Relaxed point defects in MgZn4O5 (P3m1)

Each is one defect in a periodic cell, named by the atoms that it adds and removes. Nearby atoms may have rearranged, and its site needn't be the most stable one. Unless it was free, the lattice is the bulk crystal's, which may come from another functional.

Ge in place of one O atom (GeMg18O89Zn72, charge -1, atomic moments summing to 0.8 μB), loosely relaxed in r2SCAN:
180
Lattice="9.7352 0 0 4.8676 8.4309 0 0 0 25.9006" pbc="T T T"
Mg 1.625 2.813 0.014
Mg 4.868 2.818 0.039
Mg 8.11 2.812 0.014
Mg 3.251 5.617 0.039
Mg 6.485 5.618 0.039
Mg 9.736 5.628 0.039
Mg 4.867 8.429 0.014
Mg 8.119 8.429 0.039
Mg 11.352 8.429 0.04
O 3.244 1.876 0.592
O 6.493 1.876 0.593
O 9.736 1.875 0.577
O 4.869 4.685 0.621
O 8.114 4.683 0.591
O 11.359 4.683 0.592
O 6.489 7.497 0.591
O 9.736 7.495 0.621
O 12.983 7.496 0.592
Zn 9.732 1.87 2.547
Zn 3.241 1.872 2.56
Zn 6.489 1.872 2.56
Zn 4.865 4.682 2.589
Zn 8.11 4.679 2.558
Zn 11.355 4.679 2.559
Zn 6.486 7.493 2.558
Zn 9.733 7.492 2.589
Zn 12.98 7.493 2.559
O 3.237 0.001 3.194
O 6.495 0.002 3.194
O 9.734 0.002 3.188
O 4.866 2.802 3.195
O 8.115 2.807 3.188
O 11.352 2.806 3.188
O 6.495 5.623 3.194
O 9.733 5.612 3.193
O 12.972 5.622 3.194
Mg 3.241 0.001 5.162
Mg 6.495 0.002 5.162
Mg 9.736 0.003 5.157
Mg 4.868 2.805 5.164
Mg 8.117 2.807 5.157
Mg 11.354 2.807 5.156
Mg 6.494 5.622 5.164
Mg 9.735 5.614 5.161
Mg 12.977 5.622 5.164
O 3.241 1.875 5.705
O 6.497 1.875 5.706
O 9.737 1.873 5.721
O 4.869 4.683 5.688
O 8.114 4.679 5.706
O 11.358 4.679 5.704
O 6.487 7.497 5.707
O 9.736 7.493 5.686
O 12.986 7.497 5.706
Zn 3.231 1.873 7.688
Zn 6.5 1.873 7.689
Zn 9.732 1.87 7.708
Zn 4.865 4.68 7.665
Zn 8.111 4.67 7.69
Zn 11.354 4.67 7.687
Zn 6.476 7.496 7.692
Zn 9.732 7.489 7.661
Zn 12.989 7.497 7.689
O 9.733 0.001 8.311
O 4.866 2.809 8.251
O 8.113 2.806 8.309
O 11.354 2.807 8.307
O 3.246 5.616 8.252
O 6.484 5.615 8.255
O 9.733 5.623 8.255
O 8.115 8.424 8.255
O 11.351 8.424 8.254
Zn 4.87 2.821 10.235
Zn 3.255 5.618 10.237
Zn 6.484 5.617 10.241
Zn 9.736 5.637 10.238
Zn 8.127 8.423 10.239
Zn 11.345 8.423 10.238
Zn 9.736 0.02 10.32
Zn 8.13 2.799 10.317
Zn 11.342 2.799 10.313
O 3.263 1.863 10.821
O 6.473 1.86 10.821
O 8.116 4.702 10.822
O 11.357 4.702 10.82
O 6.509 7.487 10.825
O 12.962 7.486 10.824
O 4.867 4.683 10.855
O 9.735 7.494 10.882
O 9.737 1.874 10.952
Zn 3.274 1.838 12.802
Zn 6.452 1.841 12.805
Zn 4.858 4.678 12.847
Zn 8.117 4.726 12.807
Zn 11.341 4.727 12.801
Zn 6.527 7.477 12.811
Zn 12.934 7.477 12.81
Zn 9.728 7.49 12.886
Zn 9.726 1.867 13.019
O 1.695 2.852 13.341
O 8.026 2.852 13.332
O 4.861 8.334 13.34
O 6.48 5.614 13.448
O 3.243 -0.001 13.487
O 4.86 2.806 13.462
O 9.733 5.619 13.487
O 12.974 5.615 13.461
O 11.351 8.428 13.484
Zn 1.876 2.966 15.299
Zn 7.935 2.97 15.312
Zn 4.906 8.215 15.328
Zn 6.472 5.618 15.44
Zn 3.226 0.007 15.5
Zn 6.516 0.015 15.493
Zn 4.89 2.824 15.454
Zn 3.27 5.634 15.453
Zn 9.732 5.601 15.501
O 3.311 1.89 16.106
O 6.458 1.891 16.097
O 4.864 4.681 16.091
O 11.406 4.743 16.11
O 8.066 4.767 16.117
O 6.535 7.422 16.118
O 9.747 7.503 16.076
O 12.972 7.455 16.102
Ge 9.749 1.89 16.188
Zn 3.213 1.882 18.103
Zn 6.518 1.888 18.093
Zn 8.106 4.646 18.095
Zn 4.867 4.684 18.096
Zn 11.349 4.651 18.103
Zn 6.454 7.506 18.096
Zn 9.728 7.489 18.062
Zn 13.008 7.509 18.094
Zn 9.728 1.866 18.463
O 6.489 0 18.708
O 4.866 2.806 18.716
O 6.486 5.618 18.73
O 9.731 5.618 18.717
O 12.975 5.62 18.719
O 8.109 8.429 18.716
O 8.034 2.848 18.896
O 1.695 2.851 18.888
O 4.861 8.342 18.901
Zn 3.25 0.002 20.689
Zn 6.489 0.002 20.684
Zn 4.871 2.814 20.686
Zn 3.248 5.625 20.687
Zn 6.494 5.625 20.692
Zn 9.737 5.628 20.689
Zn 1.664 2.836 20.829
Zn 8.075 2.836 20.834
Zn 4.869 8.386 20.838
O 4.868 4.686 21.343
O 9.737 7.498 21.336
O 3.278 1.857 21.371
O 6.459 1.854 21.373
O 9.738 1.876 21.355
O 8.118 4.723 21.377
O 11.357 4.723 21.372
O 6.527 7.481 21.378
O 12.944 7.479 21.374
Zn 3.261 1.862 23.328
Zn 6.468 1.86 23.329
Zn 9.733 1.872 23.326
Zn 4.866 4.683 23.31
Zn 8.112 4.705 23.333
Zn 11.356 4.705 23.328
Zn 6.507 7.483 23.333
Zn 9.733 7.494 23.3
Zn 12.956 7.481 23.33
O 1.627 2.814 23.952
O 4.866 2.819 23.984
O 8.104 2.813 23.953
O 3.252 5.615 23.984
O 6.481 5.615 23.985
O 9.736 5.632 23.984
O 4.864 8.423 23.952
O 8.121 8.427 23.984
O 11.347 8.426 23.985

Ge in place of one O atom (GeMg18O89Zn72, charge +1, atomic moments summing to 2.1 μB), loosely relaxed in r2SCAN:
180
Lattice="9.7352 0 0 4.8676 8.4309 0 0 0 25.9006" pbc="T T T"
Mg 4.865 2.814 0.026
Mg 3.247 5.618 0.025
Mg 6.485 5.618 0.027
Mg 9.734 5.624 0.027
Mg 8.114 8.43 0.024
Mg 11.353 8.429 0.027
O 9.734 1.874 0.543
O 3.238 1.877 0.556
O 6.495 1.878 0.556
O 4.866 4.685 0.573
O 8.112 4.678 0.555
O 11.357 4.678 0.557
O 6.484 7.498 0.555
O 9.734 7.495 0.573
O 12.985 7.497 0.556
Zn 3.236 1.871 2.536
Zn 6.49 1.872 2.535
Zn 9.732 1.871 2.524
Zn 4.862 4.68 2.545
Zn 8.109 4.676 2.535
Zn 11.353 4.675 2.536
Zn 6.483 7.493 2.534
Zn 9.731 7.49 2.546
Zn 12.98 7.492 2.535
O 9.733 0.002 3.159
O 4.864 2.803 3.159
O 8.113 2.806 3.16
O 11.352 2.806 3.161
O 6.49 5.619 3.158
O 9.732 5.614 3.159
O 12.973 5.62 3.16
O 8.106 8.429 3.16
O 11.358 8.43 3.158
Mg 0 0 5.124
Mg 1.621 2.807 5.126
Mg 4.868 2.805 5.125
Mg 8.115 2.807 5.124
Mg 6.492 5.619 5.125
Mg 9.735 5.615 5.125
Mg 12.978 5.619 5.127
Mg 8.111 8.43 5.126
Mg 11.36 8.43 5.124
O 3.244 1.873 5.691
O 6.494 1.872 5.69
O 9.736 1.872 5.698
O 4.869 4.682 5.681
O 8.113 4.68 5.691
O 11.358 4.68 5.692
O 6.489 7.493 5.69
O 9.737 7.492 5.681
O 12.983 7.494 5.69
Zn 4.866 4.678 7.647
Zn 9.733 7.489 7.647
Zn 3.235 1.871 7.659
Zn 6.497 1.871 7.658
Zn 9.733 1.868 7.664
Zn 8.11 4.671 7.659
Zn 11.354 4.67 7.659
Zn 6.481 7.492 7.658
Zn 12.985 7.493 7.658
O 1.618 2.804 8.307
O 4.867 2.806 8.269
O 8.115 2.805 8.307
O 3.245 5.615 8.268
O 6.487 5.615 8.272
O 9.733 5.618 8.271
O 4.866 8.43 8.306
O 8.112 8.425 8.27
O 11.355 8.425 8.273
Zn 4.876 2.818 10.234
Zn 3.255 5.62 10.233
Zn 6.491 5.619 10.238
Zn 9.742 5.631 10.236
Zn 8.126 8.43 10.235
Zn 11.356 8.428 10.239
Zn 0.007 0.008 10.281
Zn 1.623 2.807 10.283
Zn 8.125 2.809 10.283
O 3.261 1.869 10.875
O 6.486 1.868 10.878
O 9.74 1.874 10.933
O 4.871 4.685 10.886
O 8.119 4.696 10.876
O 11.363 4.695 10.874
O 6.506 7.49 10.875
O 9.739 7.495 10.898
O 12.977 7.49 10.876
Zn 6.456 1.85 12.835
Zn 3.274 1.851 12.833
Zn 8.115 4.721 12.834
Zn 11.355 4.72 12.832
Zn 6.524 7.478 12.833
Zn 12.946 7.476 12.834
Zn 9.737 1.872 12.911
Zn 4.867 4.682 12.853
Zn 9.735 7.492 12.872
O 1.661 2.832 13.449
O 8.078 2.83 13.441
O 4.868 8.388 13.445
O 3.245 0 13.516
O 4.867 2.814 13.516
O 3.25 5.617 13.515
O 6.486 5.619 13.514
O 9.736 5.618 13.515
O 11.359 8.43 13.518
Zn 1.894 2.965 15.365
Zn 7.854 2.968 15.356
Zn 4.875 8.128 15.36
Zn 3.262 0 15.497
Zn 6.494 0.002 15.498
Zn 4.877 2.829 15.492
Zn 3.263 5.62 15.491
Zn 6.492 5.623 15.488
Zn 9.743 5.632 15.497
O 3.302 1.871 16.137
O 6.452 1.874 16.137
O 4.879 4.692 16.124
O 8.104 4.727 16.135
O 11.383 4.732 16.137
O 6.524 7.467 16.136
O 9.745 7.498 16.124
O 12.961 7.462 16.139
Ge 9.738 1.875 16.35
Zn 3.235 1.878 18.132
Zn 6.488 1.88 18.133
Zn 4.867 4.688 18.125
Zn 8.107 4.683 18.127
Zn 11.355 4.678 18.132
Zn 6.483 7.5 18.127
Zn 9.734 7.494 18.112
Zn 12.982 7.496 18.135
O 3.241 0.003 18.718
O 6.492 0.006 18.722
O 4.863 2.815 18.724
O 6.487 5.625 18.725
O 9.732 5.617 18.719
O 12.979 5.621 18.726
Zn 9.719 1.875 18.798
O 1.677 2.845 18.849
O 8.038 2.855 18.857
O 4.865 8.358 18.853
Zn 3.256 0 20.708
Zn 6.481 0.001 20.712
Zn 4.868 2.819 20.708
Zn 3.25 5.623 20.71
Zn 6.489 5.625 20.708
Zn 9.736 5.636 20.708
Zn 1.706 2.866 20.85
Zn 8.028 2.869 20.862
Zn 4.868 8.34 20.858
O 9.734 1.88 21.22
O 4.87 4.688 21.325
O 9.735 7.498 21.326
O 3.278 1.856 21.352
O 6.456 1.856 21.356
O 8.115 4.734 21.359
O 11.355 4.731 21.354
O 6.528 7.481 21.355
O 12.943 7.48 21.355
Zn 3.262 1.86 23.337
Zn 6.463 1.855 23.343
Zn 9.731 1.872 23.277
Zn 4.865 4.682 23.317
Zn 8.113 4.712 23.347
Zn 11.355 4.709 23.339
Zn 6.509 7.481 23.342
Zn 9.732 7.494 23.312
Zn 12.953 7.477 23.34
O 9.731 0.004 23.897
O 8.113 2.808 23.897
O 11.349 2.808 23.899
O 4.864 2.818 23.954
O 3.251 5.614 23.954
O 6.479 5.616 23.954
O 9.736 5.632 23.955
O 8.118 8.427 23.953
O 11.347 8.424 23.956
Mg 9.733 0.002 25.888
Mg 8.113 2.809 25.887
Mg 11.354 2.809 25.889

Ge in place of one O atom (GeMg18O89Zn72, charge +3, atomic moments summing to 0.6 μB), loosely relaxed in r2SCAN:
180
Lattice="9.7352 0 0 4.8676 8.4309 0 0 0 25.9006" pbc="T T T"
Mg 1.664 2.846 0.001
Mg 8.077 2.846 -0.002
Mg 3.266 5.648 0.038
Mg 6.475 5.647 0.035
Mg 4.869 2.841 0.121
Mg 9.738 5.641 0.086
Mg 4.87 8.404 0.056
Mg 8.11 8.418 0.073
Mg 11.366 8.418 0.075
O 9.738 1.905 0.392
O 3.24 1.876 0.534
O 6.501 1.876 0.532
O 8.101 4.699 0.523
O 11.376 4.699 0.525
O 4.872 4.714 0.576
O 6.489 7.502 0.573
O 9.738 7.508 0.577
O 12.988 7.502 0.576
Zn 3.236 1.87 2.546
Zn 6.497 1.87 2.545
Zn 9.735 1.893 2.473
Zn 8.103 4.696 2.536
Zn 11.366 4.696 2.537
Zn 4.867 4.708 2.56
Zn 6.488 7.495 2.557
Zn 9.734 7.503 2.566
Zn 12.98 7.495 2.559
O 3.242 0.007 3.144
O 6.493 0.008 3.143
O 9.736 0.038 3.105
O 4.867 2.814 3.111
O 8.126 2.815 3.098
O 11.344 2.815 3.099
O 9.735 5.619 3.123
O 6.495 5.627 3.153
O 12.975 5.627 3.153
Mg 3.245 0.002 5.121
Mg 6.493 0.002 5.121
Mg 9.737 0.011 5.095
Mg 4.87 2.814 5.101
Mg 8.118 2.814 5.09
Mg 11.356 2.814 5.091
Mg 3.246 5.622 5.129
Mg 6.493 5.622 5.129
Mg 9.737 5.619 5.11
O 3.245 1.881 5.646
O 6.496 1.881 5.646
O 9.738 1.88 5.646
O 4.87 4.683 5.665
O 8.117 4.682 5.66
O 11.358 4.682 5.66
O 6.486 7.501 5.659
O 9.738 7.494 5.66
O 12.99 7.501 5.658
Zn 3.241 1.872 7.619
Zn 6.491 1.872 7.619
Zn 9.733 1.87 7.616
Zn 4.866 4.677 7.64
Zn 8.112 4.677 7.634
Zn 11.354 4.677 7.634
Zn 6.483 7.494 7.634
Zn 9.734 7.489 7.636
Zn 12.984 7.494 7.633
O 9.734 0.002 8.263
O 1.62 2.803 8.254
O 4.866 2.801 8.251
O 8.112 2.803 8.254
O 6.489 5.62 8.256
O 9.734 5.617 8.256
O 12.978 5.62 8.256
O 8.11 8.43 8.252
O 11.359 8.43 8.252
Zn 1.625 2.798 10.214
Zn 4.87 2.801 10.212
Zn 8.114 2.799 10.215
Zn 3.251 5.62 10.22
Zn 6.489 5.619 10.221
Zn 9.738 5.613 10.217
Zn 4.871 8.425 10.222
Zn 8.112 8.418 10.215
Zn 11.363 8.418 10.215
O 8.111 4.673 10.847
O 11.363 4.672 10.847
O 3.248 1.861 10.857
O 6.49 1.861 10.858
O 9.736 1.867 10.869
O 4.869 4.672 10.856
O 6.489 7.491 10.881
O 9.736 7.488 10.856
O 12.985 7.491 10.88
Zn 3.266 1.824 12.793
Zn 6.459 1.825 12.794
Zn 9.726 1.86 12.807
Zn 4.859 4.651 12.802
Zn 8.101 4.682 12.787
Zn 11.357 4.68 12.786
Zn 6.492 7.484 12.829
Zn 9.729 7.479 12.802
Zn 12.967 7.483 12.828
O 9.732 5.597 13.446
O 9.731 0.009 13.525
O 1.623 2.783 13.471
O 4.863 2.783 13.508
O 8.102 2.786 13.474
O 3.245 5.603 13.475
O 6.477 5.602 13.472
O 8.116 8.407 13.51
O 11.347 8.407 13.508
Zn 1.887 2.889 15.342
Zn 7.822 2.907 15.341
Zn 3.28 5.627 15.418
Zn 6.447 5.63 15.416
Zn 9.736 5.602 15.383
Zn 4.869 8.327 15.432
Zn 4.864 2.766 15.464
Zn 8.144 8.364 15.462
Zn 11.33 8.366 15.458
O 8.102 4.673 16.038
O 11.363 4.662 16.039
O 3.25 1.811 16.138
O 6.477 1.81 16.139
O 4.863 4.643 16.095
O 6.487 7.478 16.123
O 12.985 7.477 16.125
O 9.738 7.414 16.159
Ge 9.748 1.666 17.509
Zn 8.037 4.685 17.968
Zn 11.433 4.677 17.972
Zn 3.245 1.792 18.121
Zn 6.488 1.792 18.122
Zn 4.867 4.61 18.061
Zn 6.519 7.432 18.09
Zn 9.735 7.388 18.122
Zn 12.95 7.432 18.095
O 8.364 2.63 18.349
O 11.111 2.636 18.377
O 9.736 0.127 18.581
O 4.867 2.743 18.724
O 3.256 5.564 18.711
O 6.479 5.566 18.71
O 8.124 8.357 18.741
O 11.346 8.358 18.743
O 9.737 5.365 18.803
Zn 9.716 3.336 19.696
Zn 9.737 0.08 20.642
Zn 4.87 2.818 20.705
Zn 3.273 5.63 20.702
Zn 6.475 5.626 20.701
Zn 8.112 8.416 20.725
Zn 11.362 8.418 20.727
Zn 9.742 5.716 20.822
O 9.738 2 21.2
O 4.872 4.674 21.327
O 8.123 4.705 21.346
O 6.446 7.525 21.267
O 13.027 7.528 21.269
O 3.343 1.808 21.43
O 6.392 1.808 21.434
O 11.36 4.714 21.354
O 9.736 7.529 21.385
Zn 1.759 2.799 21.576
Zn 7.981 2.79 21.592
Zn 4.868 4.702 23.32
Zn 6.48 7.508 23.269
Zn 12.99 7.508 23.27
Zn 8.101 4.837 23.41
Zn 11.375 4.835 23.413
Zn 9.735 7.517 23.38
Zn 3.38 1.796 23.47
Zn 6.353 1.794 23.474
Zn 9.741 1.842 23.689
O 1.664 2.843 23.805
O 8.077 2.842 23.8
O 3.282 5.667 23.946
O 6.459 5.666 23.942
O 4.869 8.404 23.943
O 4.868 2.874 24.033
O 9.738 5.651 23.992
O 8.09 8.386 23.982
O 11.382 8.385 23.984

P in place of one O atom (Mg18O89PZn72, charge -1), loosely relaxed in r2SCAN:
180
Lattice="9.7352 0 0 4.8676 8.4309 0 0 0 25.9006" pbc="T T T"
Mg 1.625 2.813 0.011
Mg 4.869 2.815 0.025
Mg 8.112 2.813 0.011
Mg 3.249 5.619 0.025
Mg 6.489 5.62 0.025
Mg 9.736 5.626 0.022
Mg 4.868 8.43 0.01
Mg 8.117 8.43 0.022
Mg 11.355 8.43 0.023
O 3.246 1.875 0.585
O 6.493 1.875 0.586
O 9.737 1.875 0.575
O 4.87 4.685 0.601
O 8.115 4.685 0.585
O 11.359 4.685 0.585
O 6.491 7.497 0.585
O 9.737 7.496 0.598
O 12.983 7.496 0.585
Zn 9.733 1.871 2.547
Zn 3.242 1.872 2.556
Zn 6.489 1.872 2.556
Zn 4.865 4.682 2.57
Zn 8.111 4.681 2.555
Zn 11.355 4.681 2.555
Zn 6.487 7.492 2.555
Zn 9.733 7.492 2.567
Zn 12.979 7.492 2.555
O 3.24 0 3.194
O 6.492 0 3.194
O 9.734 0.001 3.191
O 4.866 2.805 3.195
O 8.114 2.808 3.192
O 11.354 2.808 3.192
O 6.493 5.621 3.195
O 9.734 5.616 3.194
O 12.975 5.621 3.195
Mg 0.001 0.002 5.163
Mg 3.241 0.002 5.165
Mg 6.495 0.002 5.165
Mg 4.868 2.804 5.168
Mg 8.116 2.809 5.163
Mg 11.356 2.809 5.163
Mg 6.494 5.622 5.167
Mg 9.735 5.615 5.165
Mg 12.977 5.622 5.167
O 3.242 1.874 5.722
O 6.496 1.875 5.722
O 9.736 1.873 5.729
O 4.869 4.683 5.698
O 8.114 4.68 5.722
O 11.357 4.68 5.721
O 6.488 7.497 5.723
O 9.736 7.494 5.696
O 12.985 7.497 5.722
Zn 3.234 1.872 7.71
Zn 6.497 1.872 7.71
Zn 9.733 1.87 7.717
Zn 4.865 4.681 7.678
Zn 8.112 4.674 7.71
Zn 11.352 4.674 7.709
Zn 6.481 7.496 7.711
Zn 9.732 7.491 7.674
Zn 12.984 7.497 7.71
O 9.734 0.001 8.327
O 4.866 2.811 8.278
O 8.114 2.807 8.324
O 11.353 2.807 8.323
O 3.246 5.616 8.278
O 6.484 5.616 8.282
O 9.733 5.626 8.289
O 8.117 8.424 8.289
O 11.349 8.424 8.287
Zn 9.739 0.018 10.336
Zn 4.872 2.815 10.268
Zn 8.13 2.804 10.333
Zn 11.349 2.804 10.331
Zn 3.25 5.622 10.268
Zn 6.492 5.621 10.273
Zn 9.738 5.634 10.281
Zn 8.126 8.427 10.281
Zn 11.349 8.426 10.279
O 3.262 1.866 10.853
O 6.48 1.865 10.854
O 4.869 4.685 10.858
O 8.117 4.699 10.857
O 11.359 4.701 10.853
O 6.507 7.489 10.857
O 9.737 7.495 10.909
O 12.968 7.49 10.854
O 9.739 1.877 10.951
Zn 3.271 1.85 12.844
Zn 6.465 1.848 12.845
Zn 4.868 4.684 12.846
Zn 8.119 4.711 12.849
Zn 11.351 4.716 12.844
Zn 6.519 7.484 12.849
Zn 12.946 7.484 12.845
Zn 9.731 7.49 12.913
Zn 9.737 1.876 13.016
O 4.869 2.818 13.447
O 8.044 2.844 13.374
O 1.694 2.85 13.367
O 3.253 5.618 13.448
O 6.484 5.616 13.449
O 4.864 8.355 13.369
O 3.244 0 13.493
O 9.735 5.618 13.493
O 11.353 8.428 13.493
Zn 4.884 2.838 15.431
Zn 1.809 2.918 15.378
Zn 7.95 2.89 15.386
Zn 3.275 5.624 15.432
Zn 6.479 5.617 15.435
Zn 4.858 8.259 15.379
Zn 3.223 0.018 15.502
Zn 6.502 0.009 15.502
Zn 9.737 5.592 15.502
O 3.343 1.884 16.092
O 6.412 1.873 16.101
P 9.754 1.896 16.107
O 4.873 4.689 16.082
O 8.068 4.743 16.091
O 11.415 4.763 16.091
O 6.518 7.43 16.089
O 12.943 7.432 16.096
O 9.729 7.49 16.078
Zn 3.22 1.889 18.062
Zn 6.502 1.884 18.074
Zn 4.866 4.685 18.077
Zn 8.105 4.65 18.063
Zn 11.358 4.654 18.062
Zn 6.459 7.504 18.061
Zn 9.725 7.488 18.057
Zn 12.996 7.502 18.069
Zn 9.729 1.87 18.315
O 3.235 0.003 18.701
O 4.863 2.813 18.716
O 3.243 5.619 18.715
O 6.49 5.621 18.714
O 9.732 5.609 18.701
O 11.353 8.428 18.704
O 1.676 2.842 18.841
O 8.052 2.837 18.844
O 4.861 8.366 18.84
Zn 3.247 0.004 20.675
Zn 6.492 0.003 20.678
Zn 4.87 2.815 20.682
Zn 3.249 5.624 20.681
Zn 6.495 5.625 20.681
Zn 9.739 5.622 20.675
Zn 1.654 2.828 20.784
Zn 8.086 2.827 20.786
Zn 4.869 8.403 20.783
O 4.871 4.688 21.334
O 9.736 7.495 21.317
O 3.271 1.86 21.358
O 6.467 1.86 21.359
O 9.738 1.876 21.351
O 8.117 4.712 21.357
O 11.359 4.714 21.357
O 6.516 7.485 21.356
O 12.956 7.484 21.357
Zn 3.256 1.865 23.317
Zn 6.475 1.864 23.319
Zn 9.733 1.872 23.317
Zn 4.866 4.683 23.303
Zn 8.112 4.698 23.317
Zn 11.356 4.698 23.316
Zn 6.502 7.486 23.316
Zn 9.733 7.493 23.282
Zn 12.965 7.485 23.317
O 8.107 2.813 23.95
O 4.867 8.424 23.949
O 1.627 2.813 23.95
O 4.866 2.817 23.969
O 3.25 5.617 23.968
O 6.485 5.618 23.968
O 9.735 5.63 23.964
O 8.121 8.426 23.965
O 11.348 8.426 23.966

P in place of one O atom (Mg18O89PZn72, charge +1), relaxed in r2SCAN:
180
Lattice="9.7352 0 0 4.8676 8.4309 0 0 0 25.9006" pbc="T T T"
Mg 1.615 2.772 0
Mg 4.866 2.775 0.033
Mg 8.118 2.772 0.001
Mg 3.241 5.587 0.015
Mg 6.491 5.587 0.015
Mg 9.734 5.584 0.029
Mg 8.11 8.397 0.012
Mg 11.358 8.397 0.012
O 3.238 1.842 0.557
O 6.497 1.842 0.556
O 9.735 1.836 0.556
O 8.11 4.645 0.558
O 11.358 4.645 0.558
O 4.867 4.656 0.558
O 6.486 7.464 0.552
O 9.735 7.464 0.557
O 12.984 7.464 0.551
Zn 3.235 1.883 2.538
Zn 6.491 1.884 2.538
Zn 9.731 1.878 2.536
Zn 4.863 4.695 2.539
Zn 8.107 4.686 2.54
Zn 11.354 4.686 2.54
Zn 6.483 7.504 2.533
Zn 9.731 7.504 2.537
Zn 12.981 7.505 2.533
O 3.241 0.008 3.155
O 6.489 0.009 3.155
O 9.733 0.008 3.165
O 4.864 2.82 3.155
O 8.112 2.817 3.168
O 11.352 2.817 3.168
O 6.488 5.631 3.157
O 9.731 5.629 3.156
O 12.976 5.632 3.157
Mg 3.242 0.054 5.122
Mg 6.49 0.054 5.122
Mg 9.734 0.061 5.131
Mg 4.866 2.868 5.127
Mg 8.112 2.869 5.139
Mg 11.356 2.869 5.139
Mg 6.488 5.682 5.125
Mg 9.734 5.68 5.128
Mg 12.981 5.682 5.125
O 3.246 1.927 5.685
O 6.488 1.927 5.685
O 9.735 1.933 5.7
O 4.867 4.746 5.69
O 8.109 4.75 5.689
O 11.361 4.75 5.689
O 6.488 7.556 5.697
O 9.735 7.558 5.691
O 12.981 7.556 5.697
Zn 3.245 1.957 7.655
Zn 6.481 1.957 7.655
Zn 9.731 1.984 7.674
Zn 4.865 4.788 7.661
Zn 8.094 4.797 7.661
Zn 11.368 4.798 7.661
Zn 6.478 7.6 7.665
Zn 9.73 7.601 7.661
Zn 12.982 7.601 7.664
O 3.237 0.089 8.313
O 6.49 0.089 8.313
O 9.731 0.107 8.311
O 4.865 2.91 8.266
O 8.094 2.918 8.262
O 11.37 2.919 8.261
O 6.476 5.735 8.312
O 9.731 5.724 8.267
O 12.99 5.735 8.309
Zn 4.876 2.952 10.234
Zn 8.067 2.996 10.231
Zn 11.416 2.998 10.231
Zn 9.738 5.793 10.234
Zn 3.24 0.118 10.288
Zn 6.501 0.119 10.288
Zn 9.739 0.19 10.279
Zn 6.466 5.805 10.286
Zn 13.019 5.804 10.282
O 9.741 2.088 10.793
O 11.374 4.878 10.846
O 3.263 2 10.861
O 6.483 1.999 10.867
O 4.873 4.814 10.911
O 8.106 4.873 10.855
O 9.737 7.641 10.945
O 6.457 7.668 10.983
O 13.018 7.668 10.979
Zn 9.741 2.356 12.701
Zn 3.279 1.972 12.83
Zn 6.454 1.972 12.835
Zn 8.071 4.936 12.825
Zn 11.41 4.95 12.813
Zn 4.868 4.798 12.882
Zn 9.733 7.636 12.928
Zn 13.007 7.698 12.948
Zn 6.461 7.691 12.955
O 8.016 3.05 13.322
O 11.463 3.064 13.313
O 4.867 2.928 13.517
O 6.444 5.814 13.542
O 9.74 5.75 13.511
O 13.035 5.823 13.542
O 3.232 0.133 13.572
O 6.502 0.132 13.573
O 9.736 0.457 13.604
P 9.754 1.234 15.169
Zn 1.723 2.725 15.305
Zn 8.036 2.711 15.318
Zn 4.872 2.772 15.489
Zn 3.207 5.484 15.488
Zn 6.544 5.473 15.487
Zn 9.741 5.558 15.488
Zn 8.081 8.388 15.561
Zn 11.385 8.387 15.56
O 3.29 1.841 16.148
O 6.454 1.84 16.147
O 8.157 4.513 16.08
O 11.329 4.52 16.08
O 4.871 4.647 16.139
O 9.735 7.429 16.123
O 6.683 7.218 16.341
O 12.793 7.229 16.341
Zn 4.87 7.9 16.46
Zn 3.261 1.771 18.108
Zn 6.472 1.772 18.108
Zn 8.144 4.51 18.052
Zn 11.324 4.51 18.052
Zn 4.866 4.553 18.114
Zn 9.733 7.381 18.087
Zn 6.69 7.23 18.326
Zn 12.774 7.232 18.326
Zn 9.735 1.66 18.531
O 4.867 8.16 18.641
O 1.604 2.653 18.735
O 8.13 2.654 18.735
O 9.735 5.497 18.7
O 4.867 2.697 18.757
O 3.208 5.373 18.792
O 6.526 5.371 18.793
O 8.167 8.357 18.797
O 11.299 8.358 18.798
Zn 4.871 2.705 20.729
Zn 9.739 5.516 20.689
Zn 1.657 2.715 20.756
Zn 8.084 2.714 20.756
Zn 3.24 5.458 20.772
Zn 6.501 5.457 20.772
Zn 4.87 8.233 20.768
Zn 8.149 8.339 20.776
Zn 11.326 8.339 20.777
O 9.738 1.716 21.225
O 8.145 4.565 21.341
O 11.331 4.566 21.342
O 6.512 7.36 21.306
O 12.962 7.362 21.307
O 3.253 1.775 21.351
O 6.486 1.775 21.352
O 4.869 4.565 21.369
O 9.737 7.361 21.355
Zn 3.248 1.801 23.338
Zn 6.484 1.802 23.338
Zn 9.734 1.794 23.265
Zn 8.121 4.609 23.328
Zn 11.344 4.609 23.328
Zn 6.495 7.411 23.32
Zn 9.733 7.409 23.339
Zn 12.971 7.411 23.321
Zn 4.866 4.603 23.353
O 1.606 2.726 23.916
O 8.128 2.726 23.916
O 3.237 5.544 23.934
O 6.496 5.545 23.934
O 4.866 8.359 23.896
O 8.108 8.354 23.932
O 11.36 8.355 23.932
O 4.866 2.732 23.958
O 9.733 5.544 23.956
Mg 4.867 8.398 25.889
